Relaxed structures: amorphous Zr44Mg31Hf25 oxynitride with 13% N

A learned potential made each cell by melting and quenching, and DFT then relaxed it at 0 K.

A cell of the glass, with its volume free (Hf10Mg12N8O54Zr17), relaxed in r2SCAN+rVV10:
101
Lattice="10.7175 0 0 0 10.7175 0 0 0 10.7175" pbc="T T T"
O 6.439 7.535 0.079
Zr 2.01 7.418 0.199
O 5.28 9.804 0.334
O 5.308 1.641 0.388
N 3.92 6.48 0.438
Hf 1.269 2.389 0.766
O 3.212 3.416 0.834
O 2.623 0.788 0.943
O 8.635 5.833 0.874
Zr 7.516 4.108 1.113
Hf 6.789 0.572 1.268
N 0.716 6.379 1.264
Hf 8.435 7.831 1.487
Hf 1.233 10.096 1.492
Zr 4.901 8.217 1.633
O 10.681 3.878 1.663
N 2.766 8.712 1.701
O 9.906 9.383 1.773
O 7.908 2.168 1.857
Mg 4.04 1.865 1.971
Zr 3.849 5.042 2.046
O 7.229 9.504 2.149
O 0.451 1.413 2.443
O 5.543 3.933 2.363
O 6.832 7.187 2.798
O 5.716 1.212 3.044
O 8.148 4.33 3.094
O 2.247 4.625 3.235
Zr 0.571 5.826 3.191
O 4.091 6.78 3.172
O 9.425 7.126 3.225
Hf 9.935 2.872 3.35
N 4.705 9.483 3.51
O 1.23 9.786 3.54
O 3.087 1.845 3.742
Mg 10.179 8.942 3.711
Zr 6.75 2.853 3.93
Zr 2.88 8.627 4.019
Hf 7.887 6.019 4.229
Zr 6.625 9.077 4.176
Mg 1.346 0.864 4.305
O 1.407 7.14 4.402
O 8.558 2.076 4.549
O 10.054 4.83 4.556
Zr 4.457 0.752 4.756
O 0.547 2.585 4.825
O 8.597 9.398 4.752
Mg 2.372 3.516 4.925
O 6.305 4.736 4.937
Mg 4.837 6.364 4.921
O 6.423 7.417 5.266
N 5.736 2.187 5.594
O 3.674 5.022 5.633
O 0.105 0.07 5.806
N 2.95 10.353 5.803
O 3.64 7.71 5.933
O 5.9 10.154 5.886
O 8.506 6.296 6.071
Mg 9.85 2.006 6.191
Mg 2.12 6.431 6.191
O 3.246 2.643 6.55
Zr 5.051 3.89 6.565
Zr 9.131 9.905 6.623
Hf 10.071 5.223 6.669
O 1.327 4.687 6.783
O 0.222 7.176 6.943
Mg 7.059 7.098 7.075
Zr 4.37 9.268 7.116
O 8.432 0.849 7.248
Mg 6.482 1.077 7.229
Zr 1.522 0.014 7.38
N 9.193 3.522 7.406
O 0.745 1.842 7.728
O 6.262 5.393 7.688
O 8.141 8.56 7.842
Hf 2.153 3.341 8.074
O 10.595 9.699 8.146
O 6.079 2.767 8.291
O 5.516 7.849 8.284
O 2.95 9.717 8.523
O 5.574 10.495 8.472
Zr 7.729 4.202 8.582
O 3.828 4.557 8.656
O 9.17 5.885 8.746
Hf 10.219 7.752 8.725
Mg 10.037 2.305 9.098
O 3.201 1.897 9.178
O 0.89 6.453 9.42
Zr 6.813 9.165 9.516
Zr 5.232 6.196 9.582
O 0.833 3.61 9.8
Hf 4.735 3.064 9.854
Mg 3.93 0.151 9.98
O 7.83 0.081 10.336
O 8.789 3.523 10.253
N 6.163 4.57 10.349
O 8.851 8.369 10.255
O 0.087 1.083 10.514
O 0.814 9.034 10.458
Mg 9.722 10.159 10.51
Zr 10.385 5.179 10.611

A cell of the glass, with its volume free (Hf10Mg12N8O54Zr17), relaxed in r2SCAN+rVV10:
101
Lattice="10.7366 0 0 0 10.7366 0 0 0 10.7366" pbc="T T T"
Hf 1.748 4.765 0.123
Hf 10.698 7.684 0.153
Zr 4.765 9.603 0.334
O 5.704 2.727 0.472
Mg 1.377 1.467 0.697
O 6.506 5.647 0.654
Zr 9.302 10.69 0.689
Mg 9.722 4.514 0.789
Zr 7.534 7.808 0.904
O 7.938 1.454 1.212
O 0.41 5.957 1.265
Zr 4.539 6.225 1.326
O 0.699 3.292 1.366
N 5.619 8.069 1.506
O 3.13 2.088 1.785
O 0.11 0.561 1.883
Zr 6.851 3.746 1.913
O 0.638 8.437 1.897
O 8.004 9.704 1.927
O 2.692 5.144 1.971
O 8.668 6.946 2.234
O 3.285 7.626 2.328
O 5.094 10.578 2.422
N 8.713 4.057 2.609
Mg 10.073 2.488 2.867
Mg 2.132 3.473 2.878
O 5.41 5.056 2.874
Hf 1.543 6.762 2.868
Hf 7.2 0.522 2.962
Mg 4.666 8.742 3.12
O 6.045 2.226 3.185
Mg 0.874 9.925 3.25
Zr 4.066 1.339 3.487
Zr 8.812 5.757 3.77
O 8.859 1.222 3.862
O 0.092 5.712 4.021
O 2.31 0.428 4.215
O 3.581 3.158 4.315
O 0.746 2.984 4.353
O 1.378 8.162 4.465
N 2.819 5.76 4.733
O 7.137 10.137 4.697
Zr 4.798 4.939 4.817
O 4.138 9.071 4.896
O 10.459 10.233 4.973
O 7.351 5.121 5.127
O 8.901 7.445 5.201
Mg 0.783 1.225 5.304
Zr 0.986 4.693 5.563
Zr 8.698 0.536 5.806
N 4.727 0.944 5.814
O 5.185 6.74 5.766
Zr 3.078 7.451 5.835
Hf 10.546 8.334 5.798
O 7.711 2.315 5.902
Hf 5.685 9.826 6.087
Mg 2.962 10.393 6.112
Mg 3.309 2.428 6.173
Mg 7.306 6.787 6.203
O 4.854 3.743 6.62
Mg 8.313 4.034 6.622
O 0.577 6.608 6.713
O 10.215 1.267 7.022
Hf 6.057 2.086 6.981
O 2.243 3.819 7.031
N 10.362 4.061 7
O 1.594 9.111 6.997
O 1.94 1.126 7.052
O 6.782 8.412 7.224
O 7.086 0.221 7.31
O 4.228 9.168 7.393
O 9.539 9.387 7.437
O 8.355 5.85 7.697
N 3.281 6.574 7.726
Hf 0.82 2.744 8.243
Hf 0.487 10.443 8.173
O 7.342 3.335 8.325
Zr 3.76 4.73 8.303
Zr 10.316 5.686 8.296
Zr 5.125 7.556 8.334
O 5.643 5.531 8.482
Mg 2.254 7.971 8.827
Hf 7.832 9.427 8.803
O 5.297 1.804 8.866
O 8.653 0.571 9.514
Zr 7.38 5.287 9.498
O 0.581 1.161 9.592
N 2.577 3.21 9.558
O 0.077 4.112 9.623
O 1.149 6.469 9.609
O 6.871 7.609 9.586
O 0.874 9.099 9.652
Zr 7.21 1.981 9.922
O 3.974 8.159 9.939
O 6.321 10.252 10.052
O 9.201 6.157 10.199
O 3.697 5.406 10.366
N 9.044 8.864 10.441
Zr 3.983 2.047 10.454
O 3.265 0.216 10.709
O 8.055 3.707 10.708

A cell of the glass, with its volume free (Hf9Mg12N8O52Zr17), relaxed in r2SCAN+rVV10:
98
Lattice="10.692 0 0 0 10.692 0 0 0 10.692" pbc="T T T"
O 5.346 8.641 0.09
N 2.612 9.126 0.204
O 4.988 5.499 0.312
O 7.026 2.598 0.403
Zr 3.698 7.251 0.492
O 1.887 1.248 0.595
O 0.053 4.111 0.717
O 8.187 5.262 0.671
O 9.681 1.517 1.064
Hf 6.43 4.376 1.182
O 10.185 9.57 1.389
O 7.154 10.323 1.419
Mg 3.35 4.212 1.565
Zr 5.696 1.353 1.672
O 2.536 6.081 1.687
O 10.374 6.746 1.728
O 7.506 7.765 1.684
Mg 2.625 10.416 1.844
Zr 0.766 2.166 2.039
N 4.975 3.172 2.298
Zr 8.853 0.329 2.417
Mg 0.778 5.198 2.423
O 4.676 7.43 2.401
Hf 5.994 8.908 2.492
Mg 8.52 6.15 2.594
O 4.586 10.506 2.557
O 1.872 3.606 2.715
Zr 10.671 8.388 2.966
N 1.982 8.796 3.123
O 7.308 1.49 3.159
N 7.102 4.624 3.153
O 1.649 0.792 3.306
O 9.893 1.96 3.613
O 9.815 4.705 3.569
Zr 3.056 7.095 3.627
O 9.467 9.788 3.977
Hf 8.387 3.309 4.11
O 9.357 7.233 4.198
O 6.774 9.276 4.24
Hf 5.412 3.879 4.262
O 1.422 5.961 4.291
O 4.073 5.389 4.417
Hf 2.798 10.012 4.714
Mg 6.492 0.623 4.89
Mg 0.636 1.854 4.979
N 3.952 8.131 5.236
O 6.711 2.569 5.257
O 3.826 3.066 5.392
Zr 10.339 5.642 5.358
Hf 8.419 8.621 5.526
O 4.615 0.209 5.586
Mg 5.232 6.534 5.655
O 2.062 0.944 5.886
O 0.725 3.724 5.909
Zr 2.596 4.643 5.934
O 8.844 4.171 5.984
O 6.326 4.982 6.021
N 1.616 9.065 6.011
Mg 5.521 9.232 6.34
O 6.761 7.612 6.366
O 7.379 10.351 6.4
O 9.19 6.833 6.627
O 10.216 1.308 6.652
Hf 3.794 1.636 6.854
O 1.191 6.246 6.87
O 3.88 5.859 7.013
O 9.719 9.303 6.966
Mg 6.658 3.197 7.142
Zr 2.816 7.745 7.179
Zr 0.985 10.493 7.292
Hf 9.862 3.186 7.535
Zr 7.514 5.955 7.536
O 2.943 3.483 7.809
Mg 10.562 7.596 7.794
Zr 8.654 0.241 7.88
O 5.426 1.874 7.891
O 4.385 8.959 7.963
N 8.246 2.252 8.362
N 2.693 0.678 8.463
O 1.444 8.707 8.475
O 6.172 4.631 8.574
O 9.317 4.985 8.637
Zr 4.21 4.892 8.968
O 0.28 2.806 9.129
O 7.383 7.203 9.088
O 10.416 10.655 9.122
O 3.219 6.632 9.321
O 7.423 10.31 9.368
Mg 6.509 1.526 9.458
Hf 2.107 2.313 9.564
Zr 3.933 10.048 9.589
O 10.139 7.652 9.79
Zr 0.566 9.283 10.295
Mg 9.124 2.704 10.36
O 3.284 3.679 10.371
O 4.948 0.842 10.534
Zr 9.882 5.699 10.533
Zr 7.322 8.58 10.45

A cell of the glass, with its volume free (Hf10Mg12N8O54Zr17), relaxed in r2SCAN+rVV10:
101
Lattice="10.7607 0 0 0 10.7607 0 0 0 10.7607" pbc="T T T"
Mg 1.717 2.211 0.232
N 7.959 8.605 0.329
N 5.462 9.677 0.326
O 8.832 5.661 0.388
O 3.839 1.411 0.45
Hf 0.026 4.876 0.53
O 2.161 4.012 0.69
Zr 4.039 4.887 0.695
O 10.699 8.472 0.79
O 7.771 0.536 0.95
Zr 6.02 1.915 0.925
Mg 9.472 1.61 1.122
O 5.605 6.392 1.059
Hf 3.714 10.236 1.215
O 0.785 0.784 1.256
Hf 7.133 4.929 1.316
O 1.171 6.108 1.62
O 7.859 3.017 1.713
O 5.368 3.686 2.046
Mg 9.001 7.58 1.959
O 3.191 8.363 2.036
Hf 6.859 9.711 1.956
Zr 1.24 7.96 2.376
O 10.357 4.438 2.596
N 6.185 0.876 2.752
O 3.554 5.191 2.758
O 7.903 6.086 2.909
O 3.147 0.148 3.088
O 9.585 1.162 3.089
Zr 1.291 0.832 3.207
Hf 1.584 4.879 3.256
O 5.494 8.857 3.315
O 8.227 8.894 3.288
O 0.459 9.606 3.291
O 10.242 7.028 3.573
Zr 7.773 1.97 3.654
O 1.415 2.778 3.706
Hf 4.05 7.281 3.69
O 5.597 6.067 4.047
N 2.028 6.897 4.03
Mg 4.849 0.204 4.061
Zr 4.993 4.106 4.076
Mg 6.902 7.512 4.111
Zr 9.261 5.191 4.162
O 7.008 3.76 4.415
Zr 9.517 10.108 4.366
O 4.45 2.225 4.63
O 7.951 0.481 5.055
O 0.574 0.595 5.112
O 9.263 3.269 5.15
O 0.785 4.798 5.165
Zr 0.553 7.357 5.443
Hf 0.339 2.569 5.706
O 3.84 4.875 5.651
O 4.206 7.669 5.653
O 9.396 6.185 5.977
N 9.911 9.001 6.038
O 4.958 10.56 5.963
O 6.824 7.485 6.067
O 1.797 8.853 6.077
O 2.289 2.678 6.328
Mg 7.606 3.54 6.384
Zr 4.067 1.623 6.527
Mg 6.798 0.168 6.566
Mg 3.658 9.237 6.664
O 6.244 2.03 6.796
Hf 2.238 4.649 6.818
Zr 5.051 6.423 7.031
O 10.304 1.225 7.147
Zr 8.383 8.001 7.077
Hf 0.756 10.208 7.107
O 1.146 6.414 7.213
O 6.228 4.76 7.293
O 2.768 0.132 7.377
O 0.386 3.738 7.623
Mg 10.186 5.457 7.81
O 7.573 9.722 7.907
O 3.39 5.593 8.137
O 4.126 2.362 8.429
N 8.338 3.494 8.42
O 3.891 8.18 8.395
O 8.863 6.715 8.517
Zr 6.09 2.979 8.672
N 0.54 8.891 8.74
Zr 9.98 2.356 8.783
O 6.163 6.936 8.803
Zr 2.081 7.275 8.914
Mg 7.45 5.413 8.955
Mg 3.184 0.74 9.239
O 1.261 1.132 9.401
O 6.434 1.285 9.718
O 0.45 6.043 9.708
O 9.512 0.465 9.866
Zr 7.634 10.238 9.914
Mg 9.701 7.519 10.063
Zr 5.125 7.734 10.269
Hf 0.513 10.168 10.348
N 5.948 4.14 10.42
O 3.359 6.635 10.522
O 2.554 9.785 10.468
O 10.477 2.97 10.749

A cell of the glass, with its volume free (Hf10Mg12N8O54Zr17), relaxed in r2SCAN+rVV10:
101
Lattice="10.8054 0 0 0 10.8054 0 0 0 10.8054" pbc="T T T"
O 7.875 7.08 0.139
N 6.001 1.992 0.315
Mg 3.484 6.635 0.534
O 5.397 7.563 0.613
O 6.866 4.466 0.804
O 10.736 7.695 0.835
O 3.544 2.058 0.926
O 1.923 5.53 1.301
O 8.529 2.228 1.354
Hf 5.086 3.457 1.446
O 4.734 10.532 1.434
O 1.108 1.464 1.54
Zr 1.924 3.358 1.471
Zr 10.61 5.671 1.613
O 2.122 9.385 1.59
O 6.995 9.26 1.735
Zr 6.999 0.683 1.779
Mg 2.82 0.406 2.062
Mg 7.938 7.447 2.291
Mg 8.053 3.907 2.361
O 8.801 5.702 2.38
Hf 5.014 8.709 2.39
Mg 0.268 8.984 2.446
N 0.112 3.702 2.486
O 3.795 7.078 2.471
Zr 10.227 1.617 2.804
N 3.494 3.883 2.821
O 6.325 2.739 2.911
O 8.607 0.342 3.069
Zr 2.687 5.711 3.4
O 9.314 8.402 3.387
O 0.378 10.701 3.425
O 0.578 5.984 3.597
O 6.477 7.901 3.695
O 6.309 0.168 3.929
O 8.771 3.131 4.035
O 3.153 0.779 4.094
O 1.225 8.366 4.136
O 4.149 9.081 4.329
Zr 8.067 9.668 4.505
Mg 3.424 2.754 4.583
Zr 10.691 4.13 4.564
Hf 7.103 2.132 4.723
O 0.172 2.092 4.792
Zr 1.759 10.177 4.757
O 4.005 5.869 4.95
Zr 10.472 7.387 5.029
O 1.959 4.285 5.217
O 9.439 5.592 5.304
Zr 5.295 7.35 5.332
Hf 4.857 10.691 5.405
O 8.344 0.813 5.658
N 5.081 1.942 5.756
N 9.186 8.71 6.065
O 7.089 3.492 6.215
N 6.85 6.48 6.297
N 6.381 9.445 6.348
O 1.066 6.883 6.365
N 0.988 10.702 6.52
Hf 10.429 1.448 6.689
Zr 2.639 5.698 6.697
Zr 8.219 5.033 6.819
O 3.913 7.388 6.958
O 9.949 3.596 7.06
O 3.729 10.241 7.075
Zr 7.643 8.045 7.33
Mg 7.505 0.305 7.392
Zr 5.485 2.993 7.479
Mg 10.55 9.397 7.481
O 4.222 4.54 7.623
Mg 2.465 0.753 7.849
O 9.396 0.2 7.893
O 8.939 6.407 8.145
O 0.947 2.011 8.181
O 1.681 4.927 8.303
Zr 4.258 8.699 8.397
O 6.866 1.782 8.502
O 3.976 2.084 8.746
Hf 0.111 3.836 8.907
O 7.023 4.465 8.917
O 6.056 7.563 8.916
O 0.339 8.281 8.968
Mg 3.181 3.954 9.237
O 8.456 8.882 9.186
O 5.426 10.042 9.492
O 9.627 2.355 9.741
Mg 9.271 0.187 9.778
Hf 9.695 7.236 9.82
O 3.083 7.92 9.812
O 2.573 10.801 9.763
Zr 7.669 2.797 10.183
Hf 6.278 5.879 10.239
Hf 4.502 0.872 10.305
Mg 0.968 1.354 10.281
O 1.586 3.279 10.284
O 10.21 5.262 10.337
Hf 6.858 8.956 10.503
Zr 1.481 9.15 10.526
O 4.437 4.922 10.689
O 0.029 10.498 10.654
O 7.681 0.04 10.767

A cell of the glass, with its volume free (Hf9Mg12N8O52Zr17), relaxed in r2SCAN+rVV10:
98
Lattice="10.7209 0 0 0 10.7209 0 0 0 10.7209" pbc="T T T"
O 10.296 2.998 0.062
Zr 3.118 4.716 0.115
Mg 0.637 6.906 0.066
Zr 2.369 9.541 0.208
O 9.322 9.493 0.28
O 7.733 4.167 0.508
O 9.361 6.673 0.587
O 2.385 2.905 0.731
Mg 5.31 8.351 0.72
O 1.2 0.371 1.035
N 4.944 4.342 0.969
O 8.519 0.989 1.147
O 2.022 6 1.172
O 5.675 1.572 1.29
O 0.936 8.474 1.304
N 6.413 6.656 1.673
Zr 9.283 2.823 1.845
O 3.561 8.797 1.752
O 5.971 9.616 2.083
Zr 10.182 10.282 2.071
Hf 6.95 0.604 2.435
Zr 8.328 6.322 2.407
Zr 1.853 2.014 2.554
Zr 2.04 7.453 2.744
N 10.565 1.594 2.845
O 9.584 4.642 2.809
Zr 5.191 5.197 2.816
O 7.836 2.333 3.374
O 3.692 6.36 3.535
Zr 4.457 9.653 3.504
O 1.669 3.686 3.606
O 0.408 9.35 3.631
O 8.529 10.447 3.565
N 2.951 0.628 3.744
O 7.052 5.317 3.725
O 0.659 6.534 3.771
O 5.329 3.414 3.905
O 8.594 7.584 3.858
O 5.759 0.446 4.204
Hf 0.166 4.697 4.473
O 2.795 8.617 4.463
Mg 9.338 1.392 4.602
Mg 4.381 1.881 4.65
O 5.414 8.279 4.73
Zr 7.163 3.646 4.809
Mg 10.279 7.857 4.851
Hf 1.535 10.336 5.004
Mg 7.161 10.133 5.139
Mg 7.159 7.283 5.195
O 9.279 3.53 5.318
O 0.353 1.168 5.628
Hf 3.857 7.08 5.613
N 4.251 5.091 6.048
O 10.235 6.185 6.014
O 7.323 5.556 6.14
O 8.153 0.805 6.243
O 0.079 9.25 6.241
O 1.013 4.014 6.26
O 3.721 2.259 6.446
O 7.458 8.742 6.499
O 6.489 3.157 6.697
Mg 9.004 4.972 6.797
O 2.306 7.139 6.937
O 2.471 10.236 6.863
Zr 2.782 3.995 7.098
O 5.37 0.008 7.197
Mg 8.973 9.829 7.19
Zr 0.101 2.322 7.262
Hf 5.79 5.204 7.33
N 5.08 7.252 7.442
Mg 0.433 6.78 7.641
Zr 6.822 1.43 7.732
Zr 3.502 0.971 7.996
O 9.416 3.584 8.065
Zr 6.016 9.018 8.129
Zr 0.904 9.679 8.133
N 1.845 2.461 8.296
O 9.876 8.343 8.364
O 10.273 0.525 8.461
O 7.637 10.215 8.705
O 2.913 5.209 8.827
Hf 3.395 7.294 8.764
O 5.028 1.742 9.113
O 5.582 4.366 9.146
O 7.921 5.919 9.059
O 0.077 5.733 9.288
O 2.153 0.183 9.413
O 7.63 2.086 9.449
N 1.656 8.233 9.459
O 4.284 9.142 9.502
Hf 9.323 4.527 9.792
Hf 8.686 7.973 9.896
Mg 8.789 0.509 9.963
O 6.681 8.023 9.95
Mg 1.223 1.854 10.219
O 4.343 6.65 10.45
Zr 6.283 5.842 10.53
Hf 6.031 2.788 10.557
